Relaxed structures: R-3m RbYS2(10-14) on F-43m LiZnP(110)

2 cells of RbYS2(10-14) on 3 of LiZnP(110), with [1-210] along [1-10]; the film is strained by −0.6% and −4.5% in the plane and +1.3% along its normal. The learned potential PET-MAD placed the film on the substrate, for up to three pairs of terminations. DFT then relaxed up to 6 Å on each side of the interface, with the rest of the substrate held and the rest of the film rigid, and the same atoms of each slab alone.

The interface (33 Li, 33 P, 14 Rb, 28 S, 14 Y and 33 Zn atoms), relaxed in r2SCAN+rVV10:
155
Lattice="4.023 0 0 0 17.0683 0 0 0 56" pbc="T T F"
Li 0.002 5.625 7.182
Li 0.002 11.315 7.182
Li 0.002 17.004 7.182
P 2.013 1.413 7.373
P 2.013 7.103 7.373
P 2.013 12.792 7.373
Zn 0 2.505 7.815
Zn 0 8.194 7.815
Zn 0 13.884 7.815
Zn 2.013 0.046 9.369
P 0.001 4.305 9.368
Zn 2.013 5.736 9.369
P 0.001 9.994 9.368
Zn 2.013 11.425 9.369
P 0.001 15.683 9.368
Li 2.012 2.892 9.471
Li 2.012 8.582 9.471
Li 2.012 14.271 9.471
P 2.012 1.417 11.425
Zn 0 2.832 11.418
Li 0.002 5.682 11.409
P 2.012 7.106 11.425
Zn 0 8.521 11.418
Li 0.002 11.372 11.409
P 2.012 12.796 11.425
Zn 0 14.21 11.418
Li 0.002 17.061 11.409
Zn 2.011 0 13.414
Li 2.011 2.845 13.414
P 0 4.267 13.414
Zn 2.011 5.689 13.414
Li 2.011 8.534 13.414
P 0 9.957 13.414
Zn 2.011 11.379 13.414
Li 2.011 14.224 13.414
P 0 15.646 13.414
Li 0 0 15.425
P 2.011 1.422 15.425
Zn 0 2.845 15.425
Li 0 5.689 15.425
P 2.011 7.112 15.425
Zn 0 8.534 15.425
Li 0 11.379 15.425
P 2.011 12.801 15.425
Zn 0 14.224 15.425
Zn 2.011 0 17.437
Li 2.011 2.845 17.437
P 0 4.267 17.437
Zn 2.011 5.689 17.437
Li 2.011 8.534 17.437
P 0 9.957 17.437
Zn 2.011 11.379 17.437
Li 2.011 14.224 17.437
P 0 15.646 17.437
Li 0 0 19.448
P 2.011 1.422 19.448
Zn 0 2.845 19.448
Li 0 5.689 19.448
P 2.011 7.112 19.448
Zn 0 8.534 19.448
Li 0 11.379 19.448
P 2.011 12.801 19.448
Zn 0 14.224 19.448
Zn 2.011 0 21.46
Li 2.011 2.845 21.46
P 0 4.267 21.46
Zn 2.011 5.689 21.46
Li 2.011 8.534 21.46
P 0 9.957 21.46
Zn 2.011 11.379 21.46
Li 2.011 14.224 21.46
P 0 15.646 21.46
Zn 4.022 2.821 23.441
Li 4.022 5.741 23.405
P 2.011 7.134 23.411
P 2.011 1.379 23.474
Zn 4.022 8.53 23.462
Li 0 11.349 23.489
P 2.011 12.811 23.49
Zn 0 14.206 23.468
Li 0 17.016 23.519
Li 2.011 2.98 25.302
P 4.022 4.366 25.376
Zn 2.01 5.747 25.424
Li 2.011 8.478 25.491
P 4.022 9.916 25.481
Zn 2.011 11.309 25.49
Li 2.011 14.248 25.463
Zn 2.011 0.038 25.579
P 4.022 15.691 25.669
Zn 4.022 2.717 26.968
Zn 4.022 13.786 27.101
P 2.011 1.646 27.432
P 2.01 6.979 27.395
Zn 4.021 8.247 27.407
P 2.01 12.674 27.541
Li 4.021 11.062 27.628
Li 4.021 5.473 27.905
Li 0 0.258 27.976
S 4.021 9.565 29.545
Rb 2.011 15.274 30.005
S 4.021 0.597 30.324
Y 2.009 2.382 30.262
Y 2.009 11.283 30.281
S 4.02 4.332 30.356
Rb 2.007 7.005 30.498
S 4.021 13 30.697
S 2.008 2.456 33.036
S 2.009 10.916 32.993
Y 4.02 4.237 33.253
Rb 4.021 8.519 33.344
Y 4.02 12.789 33.353
Rb 4.016 17.04 33.398
S 2.009 6.074 33.585
S 2.008 14.589 33.612
S 4.021 4.109 36.087
S 4.021 12.643 36.087
Rb 2.01 1.67 36.347
Y 2.009 5.936 36.344
Rb 2.01 10.204 36.347
Y 2.009 14.47 36.344
S 4.019 7.764 36.607
S 4.019 16.299 36.607
S 2.01 5.86 39.114
S 2.01 14.394 39.114
Rb 4.021 3.421 39.374
Y 4.02 7.686 39.371
Rb 4.021 11.955 39.374
Y 4.02 16.22 39.371
S 2.008 0.981 39.635
S 2.008 9.515 39.635
S 4.021 7.611 42.141
S 4.021 16.145 42.141
Y 2.009 0.903 42.399
Rb 2.01 5.171 42.401
Y 2.009 9.437 42.399
Rb 2.01 13.706 42.401
S 4.019 2.732 42.662
S 4.019 11.266 42.662
S 2.009 0.806 45.177
S 2.009 9.34 45.177
Y 4.02 2.597 45.43
Y 4.02 11.131 45.43
Rb 4.022 6.939 45.476
Rb 4.022 15.473 45.476
S 2.007 4.467 45.583
S 2.007 13.001 45.583
S 4.02 2.62 48.2
Y 2.008 4.5 48.225
S 4.02 11.155 48.2
Y 2.008 13.035 48.225
S 4.02 6.186 48.715
S 4.02 14.72 48.715
Rb 2.012 0.174 48.848
Rb 2.012 8.709 48.848

The strained slab of R-3m RbYS2(10-14) alone (14 Rb, 28 S and 14 Y atoms), relaxed in r2SCAN+rVV10:
56
Lattice="4.023 0 0 0 17.0683 0 0 0 32" pbc="T T F"
Rb 2.009 6.674 6.537
Rb 2.01 15.208 6.536
S 4.021 0.664 6.652
S 4.02 9.197 6.654
Y 2.01 2.356 7.146
Y 2.008 10.889 7.146
S 4.021 4.228 7.168
S 4.021 12.763 7.168
S 2.01 2.381 9.78
S 2.009 10.915 9.781
Y 4.021 4.25 9.939
Rb 4.021 8.444 9.914
Y 4.021 12.784 9.939
Rb 4.021 16.978 9.912
S 2.01 6.04 10.182
S 2.01 14.574 10.182
S 4.022 4.111 12.706
S 4.022 12.645 12.706
Rb 2.01 1.672 12.966
Y 2.01 5.938 12.964
Rb 2.01 10.206 12.966
Y 2.01 14.472 12.964
S 4.021 7.767 13.227
S 4.021 16.301 13.227
S 2.011 5.862 15.734
S 2.011 14.396 15.734
Rb 4.022 3.423 15.994
Y 4.021 7.689 15.991
Rb 4.022 11.957 15.994
Y 4.021 16.223 15.991
S 2.009 0.983 16.254
S 2.009 9.518 16.254
S 4.022 7.613 18.761
S 4.022 16.147 18.761
Y 2.01 0.905 19.018
Rb 2.01 5.174 19.021
Y 2.01 9.439 19.018
Rb 2.01 13.708 19.021
S 4.021 2.734 19.282
S 4.021 11.268 19.282
S 2.01 0.808 21.797
S 2.01 9.342 21.797
Y 4.021 2.599 22.05
Y 4.021 11.133 22.05
Rb 0 6.941 22.096
Rb 0 15.475 22.096
S 2.008 4.469 22.203
S 2.008 13.004 22.203
S 4.021 2.623 24.82
Y 2.009 4.503 24.844
S 4.021 11.157 24.82
Y 2.009 13.037 24.844
S 4.021 6.188 25.335
S 4.021 14.722 25.335
Rb 2.013 0.177 25.467
Rb 2.013 8.711 25.467
